Relaxed structures from a DFT study of an O vacancy near the interface of amorphous ZrO2 on amorphous Al2O3

They can include metastable forms and reference structures, such as a clean host or a free molecule. Learned potentials proposed many of the starting structures, and made any amorphous part.

A periodic cell (Al52O157Zr40, charge -2), relaxed in r2SCAN:
249
Lattice="11 0 0 0 11 0 0 0 23.5601" pbc="T T T"
Al 3.318 7.127 0.041
O 0.756 4.486 0.063
Zr 0.095 6.563 0.116
Zr 4.652 2.226 0.435
O 7.001 7.223 0.358
Zr 1.179 9.466 0.392
O 2.389 0.168 0.542
O 9.657 3.067 0.47
O 3.761 5.402 0.508
Zr 8.182 1.786 0.833
O 10.247 8.354 0.984
Zr 4.579 9.941 1.026
O 1.775 7.553 1.163
Zr 8.119 8.635 1.249
O 7.459 4.963 1.432
O 4.434 7.754 1.368
O 8.615 10.934 1.486
O 0.883 1.895 1.613
Zr 5.415 5.795 1.841
O 6.36 9.742 1.811
O 4.479 1.063 2.013
O 5.047 3.669 1.961
Zr 0.07 3.768 2.136
O 10.42 5.795 2.052
O 0.844 9.845 2.363
Zr 2.108 0.567 2.725
O 7.138 1.766 2.703
O 3.399 9.877 2.663
Zr 10.604 7.908 3.016
O 1.702 4.184 3.07
Zr 8.458 5.457 3.113
O 6.755 6.799 3.247
Zr 3.039 7.904 3.178
O 8.655 9.098 3.313
Zr 7.493 10.827 3.325
O 4.031 6.134 3.354
O 9.534 3.567 3.499
Zr 5.177 2.452 3.612
O 1.436 6.893 3.722
O 3.29 1.605 4.096
O 7.031 4.157 4.247
O 0.951 0.791 4.449
O 9.434 6.856 4.423
O 8.907 0.626 4.644
Zr 2.588 5.122 4.574
O 6.247 9.754 4.628
O 4.393 3.967 4.673
Zr 7.464 7.981 4.884
O 0.118 8.882 4.885
Zr 8.342 2.65 5.043
O 3.56 8.395 5.08
O 6.356 1.732 5.255
Zr 10.558 10.674 5.472
O 1.814 3.485 5.657
Zr 2.326 1.494 5.949
Zr 5.8 4.794 5.978
O 7.286 6.268 5.99
O 8.864 8.959 6.046
O 1.372 6.016 6.125
Zr 4.781 9.523 6.139
Zr 10.57 7.259 6.21
O 4.134 0.5 6.292
O 10.085 2.374 6.34
O 9.969 5.252 6.369
O 4 5.907 6.432
O 7.595 3.593 6.73
O 1.331 10.893 6.766
Zr 0.558 4.167 7.1
O 4.762 3.307 7.206
Zr 5.728 1.495 7.358
O 0.981 8.175 7.487
O 9.954 10.623 7.531
O 7.801 0.922 7.551
Zr 2.737 6.921 7.61
Zr 7.858 9.82 7.621
Zr 8.334 5.313 7.71
O 1.473 2.386 7.923
O 9.364 7.218 7.945
O 3.73 8.752 7.945
O 5.83 10.387 7.896
O 6.29 5.346 8.085
Zr 9.574 1.723 8.216
O 9.906 3.853 8.534
O 1.452 5.458 8.518
Zr 0.723 9.933 8.483
O 3.911 1.023 8.867
Zr 4.978 4.222 9.04
O 6.117 2.448 9.217
O 3.974 6.083 9.426
O 0.002 0.797 9.536
O 8.351 9.344 9.514
Zr 4.283 10.071 9.503
Zr 2.196 1.805 9.753
O 3.115 3.668 9.836
O 8.444 5.604 9.764
O 2.171 10.438 9.849
Zr 9.449 7.458 10.013
O 8.903 2.166 10.127
O 0.005 8.797 10.084
O 5.754 8.51 10.158
O 2.2 7.452 10.327
Zr 2.019 5.378 10.459
O 0.731 3.751 10.675
Zr 9.546 4.058 10.657
O 5.799 10.983 10.659
Zr 5.607 1.922 11.113
O 5.54 4.072 11.095
O 10.642 6.105 11.136
Zr 4.426 7.277 11.062
Zr 7.219 9.638 11.21
Zr 10.151 0.852 11.456
O 3.695 1.612 11.457
O 3.66 9.136 11.457
Zr 1.539 8.983 11.586
O 8.417 7.918 11.675
O 1.259 1.454 11.76
O 8.18 0.35 11.96
O 8.207 4.451 12.211
O 3.205 5.941 12.207
O 6.135 6.59 12.219
O 10.129 2.707 12.305
Al 6.487 4.86 12.288
O 10.908 10.122 12.327
Al 0.838 3.18 12.376
Al 2.717 1.235 12.9
Al 10.757 6.3 12.919
O 6.445 2.119 12.959
O 1.11 7.479 13.074
O 0.626 4.78 13.242
Al 7.499 7.378 13.153
O 6.872 9.127 13.195
O 2.089 10.479 13.392
Al 8.085 1.355 13.534
O 2.19 2.906 13.543
O 9.078 6.339 13.715
O 4.211 0.657 13.849
Al 2.726 6.606 13.811
O 9.771 0.732 13.901
Al 8.372 4.558 14.136
O 6.588 4.658 14.057
Al 0.288 10.68 14.068
O 3.537 8.2 14.16
Al 5.592 1.542 14.426
Al 3.548 10.018 14.423
O 8.611 2.83 14.496
O 7.004 0.485 14.744
O 4.356 5.891 14.694
Al 1.503 4.059 14.841
O 6.757 7.316 14.928
Al 6.835 9.722 14.861
O 0.828 1.186 15.086
Al 10.187 2.107 15.112
O 1.928 5.803 15.246
Al 4.898 7.554 15.203
Al 5.386 4.645 15.317
O 10.806 9.629 15.407
O 5.199 2.858 15.549
O 10.816 3.801 15.504
O 5.17 9.502 15.46
O 8.219 9.17 15.816
O 8.41 5.203 15.973
O 3.006 10.731 15.953
Al 8.2 7.29 16.083
Al 2.172 1.29 16.221
O 2.373 3.155 16.163
O 9.978 7.061 16.377
O 9.609 1.195 16.522
Al 9.318 10.394 16.548
Al 10.214 5.152 16.604
Al 0.052 8.435 16.684
O 4.358 7.402 16.88
Al 2.207 6.2 16.984
O 5.863 4.882 17.066
Al 4.367 10.26 17.142
O 5.239 0.744 17.29
Al 5.478 2.404 17.299
O 1.629 7.885 17.308
Al 7.646 4.606 17.509
O 0.68 5.465 17.534
O 7.223 2.805 17.554
O 7.388 7.168 17.692
Al 8.482 1.604 17.779
O 10.336 9.663 17.824
O 8.017 10.918 17.838
O 2.45 1.498 17.927
Al 2.521 3.339 17.952
O 3.18 5.157 18.039
Al 5.652 7.635 18.021
O 9.55 4.288 18.075
O 5.596 9.364 18.229
O 3.01 10.033 18.373
O 4.369 3.133 18.543
Al 4.887 4.962 18.613
Al 2.169 8.616 18.839
Al 6.978 10.138 18.991
O 1.147 3.508 19.116
Al 0.131 5.021 19.219
O 7.628 5.075 19.248
O 9.146 1.989 19.335
O 5.337 6.559 19.35
Al 2.694 0.458 19.434
Al 10.696 10.325 19.441
Al 8.042 6.899 19.471
O 9.785 6.757 19.601
O 0.863 0.578 19.74
Al 8.813 3.776 19.766
O 7.715 8.75 19.796
O 0.708 8.931 19.787
O 1.17 6.198 20.113
O 3.086 7.889 20.121
O 6.735 0.387 20.283
O 2.747 1.962 20.444
Al 0.993 2.261 20.366
O 5.344 4.38 20.373
Al 3.981 3.171 20.555
Al 0.041 7.497 20.551
O 9.463 10.704 20.616
O 10.251 4.213 20.71
O 3.781 10.604 20.726
Al 8.305 1.211 20.757
Al 2.73 6.282 20.965
O 7.856 2.982 21.057
Al 5.72 6.009 21.14
O 7.31 6.842 21.206
O 3.003 4.496 21.3
Al 5.302 0.24 21.44
Al 3.995 8.843 21.354
Al 7.275 8.578 21.539
O 5.073 2.175 21.553
O 5.693 9.319 21.666
Al 6.388 3.376 21.837
O 4.351 6.915 21.888
O 0.447 2.38 22.058
O 0.054 8.022 22.222
Al 9.516 10.52 22.396
O 8.48 0.94 22.519
Al 10.366 3.846 22.53
O 6.339 4.984 22.537
O 1.982 6.336 22.597
O 8.416 9.191 22.708
O 9.429 5.492 22.902
O 3.167 8.916 22.99
Al 2.516 4.531 23.079
O 0.088 10.93 23.052
O 5.149 0.325 23.211
Al 1.286 1.503 23.448
O 2.783 2.759 23.397
Al 7.725 5.712 23.369
O 6.599 2.631 23.493

A periodic cell (Al52O157Zr40, charge -1, net moment 1 μB), relaxed in r2SCAN:
249
Lattice="11 0 0 0 11 0 0 0 23.5601" pbc="T T T"
Al 3.316 7.119 0.033
O 0.75 4.486 0.083
Zr 0.085 6.55 0.111
Zr 4.65 2.239 0.429
O 7.058 7.239 0.399
Zr 1.173 9.455 0.378
O 9.652 3.073 0.476
O 3.757 5.392 0.505
O 2.378 0.154 0.55
Zr 8.17 1.798 0.818
O 10.229 8.319 1.018
Zr 4.559 9.948 1.003
O 1.758 7.542 1.166
Zr 8.119 8.737 1.183
O 4.433 7.75 1.359
O 7.48 4.964 1.461
O 8.609 10.937 1.47
O 0.883 1.895 1.628
Zr 5.399 5.775 1.84
O 6.355 9.742 1.788
O 4.45 1.071 2.006
O 5.051 3.672 1.971
Zr 0.066 3.767 2.141
O 10.348 5.805 2.054
O 0.857 9.801 2.376
Zr 2.118 0.565 2.735
O 7.105 1.741 2.676
O 3.416 9.878 2.662
Zr 10.682 7.921 3.041
O 1.679 4.229 3.069
Zr 8.397 5.383 3.2
Zr 3.057 7.909 3.167
O 4.018 6.124 3.342
O 6.737 6.728 3.289
O 8.612 9.057 3.262
Zr 7.474 10.826 3.331
O 9.527 3.549 3.515
Zr 5.171 2.438 3.616
O 1.423 6.926 3.719
O 3.285 1.612 4.098
O 7.038 4.107 4.256
O 9.437 6.862 4.376
O 0.961 0.778 4.455
O 8.911 0.595 4.62
Zr 2.598 5.119 4.596
O 6.237 9.74 4.611
O 4.4 3.966 4.674
Zr 7.455 7.973 4.88
O 0.102 8.891 4.883
Zr 8.346 2.604 5.077
O 3.563 8.387 5.063
O 6.367 1.691 5.237
Zr 10.564 10.69 5.493
O 1.816 3.482 5.651
Zr 2.332 1.488 5.97
Zr 5.787 4.798 5.995
O 7.315 6.235 5.964
O 8.857 8.943 6.036
O 1.372 6.015 6.12
Zr 4.775 9.512 6.142
Zr 10.555 7.252 6.217
O 4.138 0.492 6.279
O 10.085 2.322 6.334
O 9.97 5.242 6.354
O 3.994 5.905 6.425
O 7.594 3.565 6.74
O 1.331 10.889 6.777
Zr 0.567 4.162 7.105
O 4.767 3.298 7.204
Zr 5.728 1.481 7.367
O 7.803 0.905 7.54
O 0.969 8.165 7.48
O 9.95 10.604 7.538
Zr 2.727 6.92 7.626
Zr 7.856 9.802 7.622
Zr 8.339 5.291 7.71
O 1.483 2.384 7.914
O 9.358 7.205 7.939
O 3.723 8.748 7.936
O 5.831 10.373 7.888
O 6.287 5.341 8.069
Zr 9.572 1.708 8.231
O 9.91 3.838 8.521
O 1.452 5.448 8.514
Zr 0.722 9.923 8.498
O 3.909 1.011 8.848
Zr 4.982 4.211 9.049
O 6.118 2.435 9.218
O 3.981 6.074 9.422
O 0.005 0.791 9.535
O 8.351 9.333 9.51
Zr 4.282 10.062 9.508
Zr 2.202 1.799 9.755
O 3.119 3.664 9.828
O 8.444 5.591 9.757
O 2.173 10.434 9.851
Zr 9.444 7.448 10.017
O 8.902 2.161 10.13
O 0.002 8.788 10.086
O 5.757 8.507 10.15
O 2.2 7.449 10.294
Zr 2.024 5.378 10.464
O 5.802 10.978 10.648
O 0.736 3.748 10.67
Zr 9.551 4.053 10.662
Zr 5.622 1.913 11.123
O 5.548 4.064 11.094
O 10.64 6.099 11.135
Zr 4.44 7.269 11.057
Zr 7.222 9.637 11.213
O 3.704 1.606 11.445
Zr 10.156 0.849 11.467
O 3.661 9.123 11.45
Zr 1.542 8.972 11.59
O 8.417 7.913 11.673
O 1.269 1.454 11.756
O 8.179 0.35 11.96
O 8.214 4.448 12.211
O 3.205 5.945 12.198
O 6.141 6.583 12.215
O 10.138 2.708 12.303
Al 6.493 4.852 12.293
O 10.919 10.121 12.325
Al 0.849 3.179 12.375
Al 2.727 1.234 12.897
Al 10.758 6.297 12.919
O 6.454 2.124 12.965
O 1.114 7.476 13.063
O 0.638 4.782 13.236
Al 7.501 7.375 13.155
O 6.872 9.125 13.192
O 2.098 10.48 13.392
Al 8.092 1.354 13.541
O 2.201 2.906 13.54
O 9.081 6.338 13.714
O 4.226 0.654 13.836
Al 2.735 6.604 13.81
O 9.782 0.735 13.892
Al 8.377 4.558 14.144
O 6.593 4.653 14.061
Al 0.3 10.683 14.07
O 3.541 8.201 14.157
Al 5.598 1.542 14.428
Al 3.557 10.021 14.424
O 8.62 2.83 14.496
O 7.008 0.483 14.747
O 4.362 5.887 14.682
Al 1.511 4.066 14.841
O 6.759 7.318 14.927
Al 6.837 9.718 14.862
O 0.836 1.192 15.083
Al 10.198 2.113 15.11
O 1.935 5.811 15.246
Al 4.899 7.552 15.201
Al 5.385 4.64 15.318
O 10.812 9.631 15.404
O 10.822 3.81 15.502
O 5.171 9.502 15.465
O 5.2 2.85 15.558
O 8.223 9.171 15.815
O 8.415 5.206 15.975
O 3.023 10.754 15.951
Al 8.202 7.294 16.082
Al 2.177 1.305 16.222
O 2.38 3.167 16.164
O 9.981 7.064 16.379
O 9.62 1.2 16.518
Al 9.322 10.399 16.543
Al 10.225 5.162 16.605
Al 0.055 8.438 16.682
O 4.345 7.385 16.875
Al 2.228 6.214 16.984
O 5.859 4.885 17.067
Al 4.363 10.273 17.148
O 5.253 0.744 17.34
Al 5.484 2.408 17.311
O 1.63 7.893 17.313
O 7.23 2.819 17.55
Al 7.645 4.621 17.508
O 0.695 5.473 17.533
O 7.379 7.167 17.688
Al 8.487 1.616 17.768
O 10.339 9.667 17.82
O 8.019 10.931 17.829
O 2.458 1.513 17.929
Al 2.522 3.354 17.953
Al 5.641 7.631 18.014
O 9.562 4.314 18.086
O 3.185 5.162 18.053
O 5.581 9.358 18.223
O 3.002 10.042 18.374
O 4.378 3.142 18.563
Al 4.892 4.968 18.621
Al 2.161 8.626 18.844
Al 6.957 10.16 18.964
O 1.151 3.515 19.122
Al 0.135 5.024 19.213
O 7.623 5.087 19.249
O 9.137 2.008 19.329
Al 2.691 0.469 19.432
O 5.334 6.566 19.357
Al 10.696 10.338 19.429
Al 8.032 6.914 19.465
O 9.771 6.783 19.617
O 0.861 0.59 19.736
Al 8.813 3.793 19.766
O 7.7 8.773 19.775
O 0.705 8.946 19.801
O 1.156 6.207 20.121
O 3.08 7.893 20.125
O 6.725 0.393 20.28
Al 0.994 2.269 20.369
O 5.35 4.393 20.399
O 2.746 1.964 20.455
Al 3.98 3.175 20.55
Al 0.034 7.511 20.559
O 9.46 10.727 20.598
Al 8.289 1.232 20.741
O 10.253 4.215 20.715
O 3.778 10.607 20.73
Al 2.721 6.283 20.96
O 7.849 3.002 21.058
Al 5.72 6.03 21.149
O 7.304 6.87 21.207
O 2.998 4.497 21.3
Al 5.295 0.255 21.438
Al 3.99 8.85 21.352
Al 7.271 8.61 21.505
O 5.07 2.187 21.562
O 5.686 9.329 21.692
Al 6.378 3.408 21.829
O 4.343 6.924 21.898
O 0.447 2.381 22.067
O 0.057 8.033 22.243
Al 9.526 10.558 22.364
O 8.477 0.961 22.507
Al 10.361 3.84 22.528
O 6.341 5.012 22.561
O 1.974 6.33 22.598
O 8.421 9.226 22.68
O 9.431 5.495 22.901
O 3.151 8.917 22.994
Al 2.509 4.526 23.074
O 0.083 10.932 23.063
O 5.148 0.34 23.214
O 2.775 2.756 23.405
Al 7.737 5.715 23.392
Al 1.286 1.504 23.457
O 6.596 2.657 23.49

A periodic cell (Al52O157Zr40), relaxed in r2SCAN:
249
Lattice="11 0 0 0 11 0 0 0 23.5601" pbc="T T T"
Al 3.319 7.107 0.031
O 0.743 4.482 0.101
Zr 0.064 6.529 0.12
Zr 4.639 2.253 0.425
Zr 1.156 9.447 0.357
O 2.363 0.135 0.543
O 9.651 3.077 0.485
O 3.752 5.379 0.508
O 7.164 7.24 0.492
Zr 8.147 1.831 0.809
Zr 4.52 9.965 0.978
O 10.136 8.234 1.077
Zr 8.108 8.872 1.102
O 1.703 7.542 1.198
O 4.434 7.739 1.353
O 8.601 10.962 1.445
O 7.505 4.926 1.507
O 0.886 1.891 1.638
Zr 5.398 5.737 1.839
O 6.334 9.764 1.753
O 4.396 1.073 1.995
O 5.047 3.663 1.987
O 10.307 5.8 2.069
Zr 0.062 3.758 2.152
O 0.828 9.785 2.363
O 7.051 1.704 2.643
Zr 2.12 0.563 2.741
O 3.405 9.865 2.655
Zr 10.812 7.91 3.047
O 1.666 4.251 3.072
Zr 3.127 7.894 3.175
O 8.53 8.99 3.178
Zr 8.351 5.306 3.295
O 4.045 6.09 3.344
O 6.735 6.656 3.311
Zr 7.442 10.816 3.342
O 9.52 3.514 3.536
Zr 5.164 2.409 3.626
O 1.47 6.93 3.728
O 3.283 1.598 4.108
O 7.028 4.028 4.274
O 9.455 6.867 4.31
O 0.97 0.759 4.46
O 8.921 0.545 4.58
Zr 2.613 5.095 4.618
O 6.224 9.708 4.591
O 4.403 3.939 4.687
Zr 7.462 7.953 4.854
O 0.103 8.884 4.863
Zr 8.35 2.537 5.11
O 3.597 8.361 5.061
O 6.386 1.612 5.214
Zr 10.571 10.69 5.506
O 1.819 3.464 5.649
O 7.364 6.179 5.91
Zr 2.341 1.469 5.991
Zr 5.778 4.791 6.005
O 8.864 8.925 6.008
O 1.375 6.002 6.116
Zr 10.541 7.239 6.215
Zr 4.788 9.497 6.159
O 4.149 0.474 6.279
O 10.088 2.248 6.323
O 9.977 5.225 6.334
O 3.991 5.889 6.421
O 7.6 3.519 6.753
O 1.337 10.871 6.781
Zr 0.582 4.154 7.114
O 4.784 3.28 7.203
Zr 5.737 1.46 7.384
O 7.813 0.877 7.526
O 0.958 8.147 7.467
O 9.955 10.573 7.542
Zr 2.72 6.913 7.638
Zr 7.866 9.771 7.618
Zr 8.351 5.258 7.701
O 1.492 2.37 7.909
O 9.346 7.192 7.924
O 3.72 8.739 7.931
O 5.844 10.349 7.888
O 6.292 5.335 8.042
Zr 9.578 1.682 8.243
O 9.921 3.816 8.503
O 1.456 5.434 8.511
Zr 0.727 9.903 8.51
O 3.919 0.996 8.84
Zr 4.994 4.2 9.055
O 6.129 2.42 9.221
O 3.996 6.061 9.42
O 0.009 0.773 9.534
O 8.355 9.319 9.506
Zr 4.286 10.049 9.518
O 8.45 5.57 9.742
Zr 2.213 1.79 9.761
O 3.13 3.657 9.813
O 2.179 10.427 9.852
Zr 9.441 7.432 10.015
O 8.909 2.153 10.129
O 5.764 8.501 10.146
O 0.001 8.772 10.086
O 2.203 7.44 10.264
Zr 2.036 5.372 10.469
O 5.804 10.969 10.648
O 0.748 3.743 10.666
Zr 9.558 4.045 10.666
Zr 5.634 1.902 11.132
O 5.558 4.056 11.092
O 10.636 6.089 11.132
Zr 4.458 7.257 11.056
Zr 7.231 9.634 11.214
O 3.711 1.604 11.437
O 3.664 9.106 11.445
Zr 10.163 0.844 11.476
Zr 1.546 8.959 11.594
O 8.417 7.903 11.667
O 1.279 1.452 11.754
O 8.182 0.35 11.96
O 8.222 4.444 12.211
O 3.206 5.947 12.191
O 6.147 6.573 12.214
O 10.149 2.708 12.301
Al 6.5 4.84 12.299
O 10.932 10.118 12.323
Al 0.861 3.178 12.375
Al 2.737 1.235 12.897
Al 10.759 6.292 12.918
O 6.465 2.131 12.967
O 1.117 7.472 13.052
O 0.649 4.783 13.232
Al 7.505 7.37 13.156
O 6.879 9.122 13.188
O 2.107 10.481 13.395
Al 8.1 1.355 13.546
O 2.213 2.909 13.539
O 9.084 6.337 13.713
O 4.242 0.652 13.822
Al 2.742 6.604 13.809
O 9.794 0.738 13.886
O 6.596 4.645 14.068
Al 0.313 10.686 14.072
Al 8.383 4.559 14.155
O 3.545 8.204 14.153
Al 5.606 1.546 14.425
Al 3.569 10.026 14.427
O 8.63 2.83 14.497
O 7.012 0.483 14.748
O 4.366 5.882 14.67
Al 1.517 4.08 14.841
O 6.759 7.322 14.925
Al 6.838 9.716 14.86
O 0.847 1.202 15.079
Al 10.211 2.123 15.107
O 1.94 5.825 15.248
Al 4.898 7.549 15.196
Al 5.381 4.633 15.321
O 10.817 9.639 15.404
O 10.828 3.823 15.503
O 5.172 9.504 15.468
O 5.201 2.837 15.574
O 8.225 9.177 15.815
O 3.045 10.786 15.95
O 8.42 5.214 15.976
Al 8.204 7.302 16.081
Al 2.183 1.328 16.221
O 2.387 3.186 16.165
O 9.981 7.074 16.383
O 9.638 1.211 16.517
Al 9.323 10.411 16.539
Al 10.236 5.18 16.608
Al 0.056 8.446 16.683
O 4.322 7.368 16.866
Al 2.251 6.237 16.986
O 5.851 4.896 17.069
Al 4.354 10.292 17.159
Al 5.492 2.41 17.331
O 1.627 7.909 17.326
O 5.272 0.742 17.42
O 7.236 2.842 17.544
Al 7.638 4.648 17.508
O 0.71 5.49 17.536
O 7.365 7.169 17.679
Al 8.496 1.642 17.754
O 10.336 9.676 17.819
O 8.016 10.959 17.81
O 2.471 1.534 17.929
Al 2.523 3.376 17.954
Al 5.623 7.629 18.002
O 9.57 4.352 18.101
O 3.186 5.173 18.07
O 5.554 9.352 18.212
O 2.986 10.057 18.379
O 4.389 3.158 18.587
Al 4.896 4.98 18.632
Al 2.144 8.643 18.857
Al 6.917 10.207 18.918
O 1.156 3.528 19.126
Al 0.141 5.033 19.21
O 9.122 2.041 19.324
O 7.612 5.111 19.251
Al 2.684 0.487 19.43
O 5.323 6.582 19.362
Al 10.689 10.358 19.417
Al 8.016 6.945 19.455
O 9.747 6.829 19.646
O 0.854 0.611 19.727
O 7.677 8.82 19.73
Al 8.807 3.824 19.767
O 0.693 8.971 19.827
O 1.132 6.224 20.144
O 3.065 7.902 20.136
O 6.705 0.41 20.276
Al 0.988 2.283 20.369
O 5.346 4.42 20.436
O 2.741 1.973 20.464
Al 3.972 3.189 20.551
Al 0.018 7.536 20.584
O 9.449 10.77 20.576
Al 8.262 1.268 20.723
O 10.256 4.219 20.72
O 3.764 10.616 20.74
Al 2.704 6.29 20.965
O 7.832 3.035 21.056
Al 5.723 6.066 21.161
O 7.286 6.929 21.198
O 2.982 4.506 21.305
Al 5.278 0.282 21.434
Al 7.261 8.67 21.444
Al 3.978 8.862 21.354
O 5.062 2.209 21.572
O 5.671 9.348 21.718
Al 6.363 3.454 21.828
O 4.332 6.938 21.913
O 0.441 2.38 22.073
O 0.058 8.056 22.286
Al 9.528 10.621 22.327
O 8.465 1.005 22.496
Al 10.357 3.832 22.525
O 6.356 5.06 22.591
O 1.964 6.333 22.615
O 8.41 9.288 22.633
O 9.432 5.484 22.9
O 3.13 8.912 23.008
Al 2.495 4.524 23.075
O 0.068 10.941 23.073
O 5.139 0.363 23.216
O 2.762 2.754 23.409
Al 7.763 5.702 23.448
Al 1.281 1.504 23.46
O 6.58 2.696 23.489

A periodic cell (Al52O157Zr40, charge +2), relaxed in r2SCAN:
249
Lattice="11 0 0 0 11 0 0 0 23.5601" pbc="T T T"
O 0.731 4.479 0.102
Zr 0.035 6.521 0.125
Zr 1.15 9.436 0.342
Zr 4.642 2.284 0.406
O 2.382 0.121 0.534
O 9.657 3.071 0.486
O 3.714 5.385 0.492
O 7.111 7.286 0.501
Zr 8.151 1.831 0.809
Zr 4.515 9.948 0.913
O 10.109 8.244 1.112
Zr 8.079 8.915 1.115
O 1.719 7.525 1.183
O 4.409 7.762 1.287
O 7.496 4.961 1.389
O 8.55 10.969 1.54
O 0.924 1.881 1.632
Zr 5.374 5.774 1.76
O 6.289 9.768 1.839
O 4.356 1.143 1.999
O 5.057 3.716 1.964
Zr 0.1 3.735 2.127
O 10.276 5.763 2.052
O 0.915 9.728 2.412
O 3.477 9.896 2.634
Zr 2.203 0.592 2.717
O 7.017 1.711 2.659
O 1.671 4.295 3.078
Zr 8.383 5.228 3.124
Zr 3.001 7.94 3.061
Zr 10.732 7.977 3.088
O 8.482 8.986 3.198
O 3.98 6.19 3.3
O 6.723 6.572 3.279
Zr 7.334 10.837 3.394
O 9.505 3.458 3.468
Zr 5.158 2.488 3.603
O 1.354 6.986 3.758
O 3.303 1.67 4.115
O 7.04 4.047 4.268
O 9.368 6.834 4.29
O 1.006 0.846 4.43
O 8.866 0.51 4.57
Zr 2.604 5.177 4.602
O 4.402 4.031 4.67
Zr 7.481 7.835 4.706
O 6.224 9.506 4.825
O 10.87 8.965 4.929
O 3.373 8.494 4.99
Zr 8.319 2.543 5.076
O 6.378 1.554 5.179
Zr 10.607 10.873 5.481
O 1.814 3.537 5.647
Zr 2.32 1.568 5.979
Zr 5.766 4.805 6.023
O 7.222 6.309 6.024
O 1.368 6.041 6.147
Zr 4.522 9.586 6.104
O 4.092 0.496 6.232
Zr 10.53 7.248 6.243
O 8.586 8.753 6.177
O 10.081 2.16 6.266
O 9.96 5.234 6.318
O 4.003 5.967 6.438
O 7.605 3.537 6.719
O 1.354 10.934 6.775
Zr 0.589 4.207 7.127
O 4.786 3.253 7.187
Zr 5.73 1.446 7.422
O 0.96 8.171 7.455
O 9.959 10.591 7.502
O 7.815 0.924 7.623
Zr 8.35 5.257 7.728
Zr 2.696 6.915 7.688
Zr 7.951 9.864 7.684
O 5.907 10.197 7.691
O 1.477 2.404 7.905
O 3.7 8.783 7.889
O 9.431 7.129 7.979
O 6.299 5.29 8.085
Zr 9.63 1.718 8.258
O 9.924 3.817 8.48
O 1.47 5.429 8.534
Zr 0.751 9.92 8.503
O 3.969 0.946 8.767
Zr 4.992 4.172 9.084
O 6.133 2.412 9.218
O 4.019 6.04 9.445
O 0.024 0.768 9.524
O 8.415 9.342 9.528
Zr 4.308 10.024 9.54
Zr 2.231 1.776 9.752
O 3.13 3.633 9.835
O 8.464 5.559 9.761
O 2.208 10.437 9.831
Zr 9.489 7.416 10.048
O 8.933 2.156 10.136
O 5.786 8.493 10.124
O 0.033 8.784 10.076
O 2.226 7.44 10.222
Zr 2.044 5.374 10.507
O 5.895 10.973 10.505
O 0.751 3.74 10.656
Zr 9.572 4.04 10.691
O 5.577 4.014 11.105
O 10.672 6.087 11.143
Zr 4.498 7.237 11.069
Zr 5.696 1.87 11.153
Zr 7.253 9.625 11.234
O 3.767 1.521 11.389
O 3.692 9.104 11.421
Zr 10.171 0.84 11.495
Zr 1.563 8.955 11.602
O 1.321 1.449 11.716
O 8.436 7.902 11.674
O 8.172 0.357 11.96
O 8.242 4.418 12.218
O 3.227 5.954 12.188
O 6.177 6.552 12.203
O 10.185 2.697 12.31
Al 6.52 4.814 12.311
O 10.955 10.118 12.315
Al 0.897 3.164 12.366
Al 2.777 1.215 12.874
Al 10.788 6.281 12.938
O 6.479 2.127 12.992
O 1.141 7.472 13.038
O 0.704 4.777 13.211
Al 7.526 7.353 13.168
O 6.882 9.114 13.187
O 2.128 10.473 13.38
O 2.25 2.885 13.522
Al 8.11 1.345 13.571
O 9.109 6.316 13.707
O 4.275 0.633 13.802
Al 2.776 6.596 13.821
O 9.81 0.73 13.869
O 6.617 4.644 14.075
O 3.571 8.199 14.138
Al 0.332 10.682 14.081
Al 8.402 4.549 14.179
Al 3.589 10.018 14.427
Al 5.617 1.533 14.451
O 8.644 2.819 14.505
O 4.387 5.88 14.664
O 7.026 0.468 14.759
Al 1.541 4.07 14.836
O 6.781 7.319 14.925
Al 6.849 9.702 14.871
O 0.854 1.199 15.08
Al 10.224 2.116 15.114
O 1.957 5.82 15.244
Al 4.916 7.546 15.202
Al 5.398 4.63 15.328
O 10.827 9.63 15.397
O 10.84 3.826 15.484
O 5.183 9.493 15.472
O 5.212 2.837 15.579
O 8.236 9.17 15.825
O 3.061 10.79 15.939
O 8.432 5.206 15.986
Al 8.216 7.301 16.102
Al 2.194 1.326 16.22
O 2.402 3.182 16.159
O 9.993 7.065 16.379
O 9.631 1.2 16.517
Al 10.249 5.176 16.607
Al 9.331 10.4 16.552
Al 0.068 8.438 16.674
O 4.34 7.354 16.87
Al 2.264 6.233 16.987
O 5.865 4.894 17.077
Al 4.361 10.295 17.162
Al 5.502 2.411 17.337
O 1.637 7.903 17.316
O 5.289 0.742 17.404
Al 7.652 4.647 17.521
O 0.726 5.477 17.529
O 7.247 2.839 17.558
O 7.375 7.169 17.693
Al 8.497 1.626 17.767
O 10.354 9.662 17.817
O 8.034 10.937 17.847
O 2.478 1.533 17.927
Al 2.534 3.374 17.95
Al 5.633 7.634 18.01
O 9.583 4.36 18.114
O 3.198 5.177 18.082
O 5.553 9.356 18.218
O 2.987 10.058 18.373
O 4.391 3.153 18.587
Al 4.908 4.98 18.633
Al 2.141 8.643 18.845
Al 6.917 10.191 18.944
O 1.171 3.521 19.126
Al 0.155 5.014 19.2
O 9.12 2.037 19.338
O 7.62 5.106 19.272
Al 2.684 0.485 19.424
O 5.361 6.585 19.38
Al 10.697 10.352 19.412
Al 7.994 6.934 19.487
O 0.853 0.608 19.726
O 9.713 6.872 19.694
Al 8.817 3.818 19.776
O 7.597 8.776 19.788
O 0.707 8.975 19.842
O 1.111 6.234 20.125
O 3.074 7.889 20.107
O 6.709 0.395 20.306
Al 0.993 2.277 20.367
O 5.352 4.41 20.424
O 2.744 1.96 20.474
Al 3.972 3.182 20.537
Al 0.011 7.549 20.597
O 9.446 10.748 20.571
Al 8.267 1.263 20.738
O 10.268 4.217 20.72
O 3.782 10.61 20.733
Al 2.683 6.284 20.933
O 7.852 3.039 21.088
Al 5.683 6.054 21.164
O 2.98 4.507 21.284
O 7.291 6.884 21.317
Al 3.963 8.858 21.334
Al 5.278 0.289 21.446
Al 7.226 8.648 21.507
O 5.058 2.214 21.582
Al 6.362 3.453 21.826
O 5.641 9.334 21.81
O 4.301 6.939 21.904
O 0.439 2.372 22.072
O 0.053 8.084 22.314
Al 9.545 10.6 22.312
O 8.483 0.984 22.518
Al 10.346 3.825 22.515
O 6.264 5.05 22.614
O 1.923 6.322 22.585
O 8.404 9.293 22.659
O 9.421 5.506 22.879
Al 2.475 4.523 23.044
O 3.075 8.913 22.97
O 0.062 10.941 23.102
O 5.17 0.387 23.234
Al 7.716 5.803 23.301
Al 1.295 1.498 23.442
O 2.76 2.757 23.393
O 6.594 2.693 23.492
Al 3.28 7.105 23.547
